Relaxed surfaces of GeCdHgS4 (I-4)

Miller indices refer to the conventional cell with roughly a = 5.8 Å, c = 9.9 Å. A slab's termination, or an adsorbate's site, needn't be the most stable one. Unless it was free, the lattice is the bulk crystal's, which may come from another functional.

A (101) slab (3 Cd, 3 Ge, 3 Hg and 12 S atoms), relaxed in r2SCAN+rVV10 with the first 7 atoms held:
21
Lattice="5.8022 0 0 -2.9011 5.779 0 0 0 27.8442" pbc="T T F"
S 1.376 5.53 12.208
Hg 2.901 3.571 12.671
S 1.517 1.541 13.257
Ge 0 5.732 13.926
S -1.376 4.141 14.602
Cd 0 2.115 15.18
S 4.285 0.16 15.636
S 3.858 2.396 6.927
Hg -0.223 1.281 8.137
S 1.499 4.596 8.126
Ge 2.828 2.975 8.767
S 1.556 1.363 9.711
Cd 0.039 5.036 10.097
S -1.578 3.162 10.51
S 1.31 2.513 17.328
Hg 2.897 0.603 17.741
S -1.379 4.261 18.161
Ge -0.055 2.705 19.094
S 4.358 1.096 19.743
Cd 2.585 4.624 19.707
S 1.053 3.155 20.895

A (100) slab (4 Cd, 4 Ge, 4 Hg and 16 S atoms), relaxed in r2SCAN+rVV10:
28
Lattice="5.8022 0 0 0 9.996 0 0 0 25.8515" pbc="T T F"
S 4.563 1.26 7.011
S 0.958 8.501 7.069
Ge 5.736 9.987 8.306
Hg 2.673 8.183 8.679
Cd 3.173 2.098 8.82
S 1.279 0.963 9.855
S 4.271 3.981 10.033
S 1.58 6.06 10.02
S 4.471 9.054 9.963
Ge 2.88 5.011 11.447
Cd 5.801 7.417 11.404
Hg 0.006 2.535 11.458
S 4.274 6.032 12.843
S 1.564 3.917 12.864
S 4.429 1.034 13.008
S 1.337 8.915 12.987
Ge 0.021 0.013 14.404
Cd 2.903 2.419 14.447
Hg 2.896 7.533 14.393
S 1.321 1.062 15.831
S 4.432 8.979 15.818
S 4.232 4.056 15.888
S 1.622 5.961 15.997
Cd 5.53 7.096 17.031
Hg 0.228 3.185 17.173
Ge 2.967 4.989 17.546
S 1.943 3.503 18.782
S 4.14 6.258 18.841

A (301) slab (6 Cd, 6 Ge, 6 Hg and 24 S atoms), relaxed in r2SCAN+rVV10 with the first 16 atoms held:
42
Lattice="5.8022 0 0 -2.9011 15.2721 0 0 0 26.9777" pbc="T T F"
S 4.418 0.177 11.39
S 1.525 3.075 11.807
Hg 0 11.716 12.069
S 4.285 5.113 12.192
Ge 2.901 14.17 12.544
S 1.376 7.957 12.887
Cd 2.901 1.351 13.018
S -1.384 9.991 13.289
S 1.525 12.889 13.705
Hg 2.901 6.258 13.968
S -1.517 14.927 14.091
Ge 0 8.712 14.442
S 4.277 2.499 14.785
Cd 2.901 11.165 14.917
S 1.517 4.533 15.188
S -1.376 7.431 15.604
S 0.962 8.682 6.969
S -1.24 11.388 7.448
Hg 2.649 8.015 8.509
Ge -0.077 9.881 8.468
S 3.894 3.347 8.936
S 1.529 5.734 9.44
Cd 3.165 11.831 9.383
S -1.346 8.655 9.92
S 1.269 10.531 10.182
Hg -0.289 2.4 10.405
Ge 2.868 4.4 10.56
S -1.536 13.438 10.948
Cd -0.01 6.811 11.084
Hg -0.053 0.77 15.891
S 1.323 9.511 16.019
Ge 2.9 3.252 16.418
Cd -0.31 5.37 16.545
S -1.591 12.412 16.711
S 1.583 14.23 17.174
S 1.492 1.944 17.545
Hg 0.225 11.257 17.736
S 3.998 4.193 18.037
Cd -0.313 15.146 18.405
Ge 2.938 12.986 18.518
S 1.897 11.303 19.437
S -1.703 13.995 20.031

A (211) slab (5 Cd, 5 Ge, 5 Hg and 20 S atoms), relaxed in r2SCAN+rVV10 with the first 12 atoms held:
35
Lattice="6.4663 0 0 -1.3431 10.3605 0 0 0 26.6522" pbc="T T F"
S 2.065 5.651 11.124
Ge 3.863 1.287 11.585
S 1.823 2.066 11.927
Hg 1.89 7.923 12.213
S -0.545 8.492 12.567
S 5.56 5.124 13.233
Cd 0.63 0.475 13.469
S 4.669 1.114 13.636
Ge 5.123 7.111 14.097
S 3.083 7.89 14.439
Hg 4.493 3.387 14.725
S 2.058 3.956 15.079
S 2.124 7.432 7.604
S 0.553 0.164 7.913
S 1.674 3.898 7.966
Hg 4.008 8.849 8.02
Ge 1.372 5.756 9.009
Cd 0.647 8.967 9.121
S -0.695 6.601 9.23
Hg 0.727 2.251 9.58
S 4.701 2.68 10.088
S 2.67 9.669 10.567
Cd 4.542 5.104 10.891
S 1.752 0.617 15.78
Cd 1.967 6.251 16.072
S -0.494 6.945 16.144
Ge 1.263 2.619 16.698
S 5.618 3.265 16.984
Hg -0.559 9.189 17.254
Cd 4.118 1.558 18.087
S 3.1 6.35 18.324
S 2.062 2.673 18.705
Ge 2.468 8.287 18.839
S 3.971 9.887 18.767
S 0.63 8.924 19.591

A (101) slab (4 Cd, 4 Ge, 4 Hg and 16 S atoms), relaxed in r2SCAN+rVV10 with the first 10 atoms held:
28
Lattice="5.8022 0 0 -2.9011 5.779 0 0 0 32.8623" pbc="T T F"
S 1.517 1.541 13.257
Ge 0 5.732 13.926
S -1.376 4.141 14.602
Cd 0 2.115 15.18
S 4.285 0.16 15.636
S 1.376 2.618 17.226
Hg 2.901 0.658 17.689
S -1.384 4.407 18.275
Ge 0 2.82 18.944
S 4.427 1.228 19.62
S 3.832 2.382 6.899
Hg -0.244 1.279 8.112
S 1.48 4.593 8.099
Ge 2.804 2.968 8.739
S 1.532 1.362 9.691
Cd 0.021 5.04 10.073
S 4.217 3.15 10.471
S 1.355 5.532 12.177
Hg 2.926 3.573 12.628
Cd 2.921 4.988 20.242
S 1.38 3.021 20.674
S -1.583 5.384 22.381
Hg 0.004 3.464 22.776
S 4.423 1.347 23.205
Ge 2.845 5.572 24.143
Cd 2.586 1.705 24.753
S 1.458 3.959 24.785
S 1.047 0.247 25.947
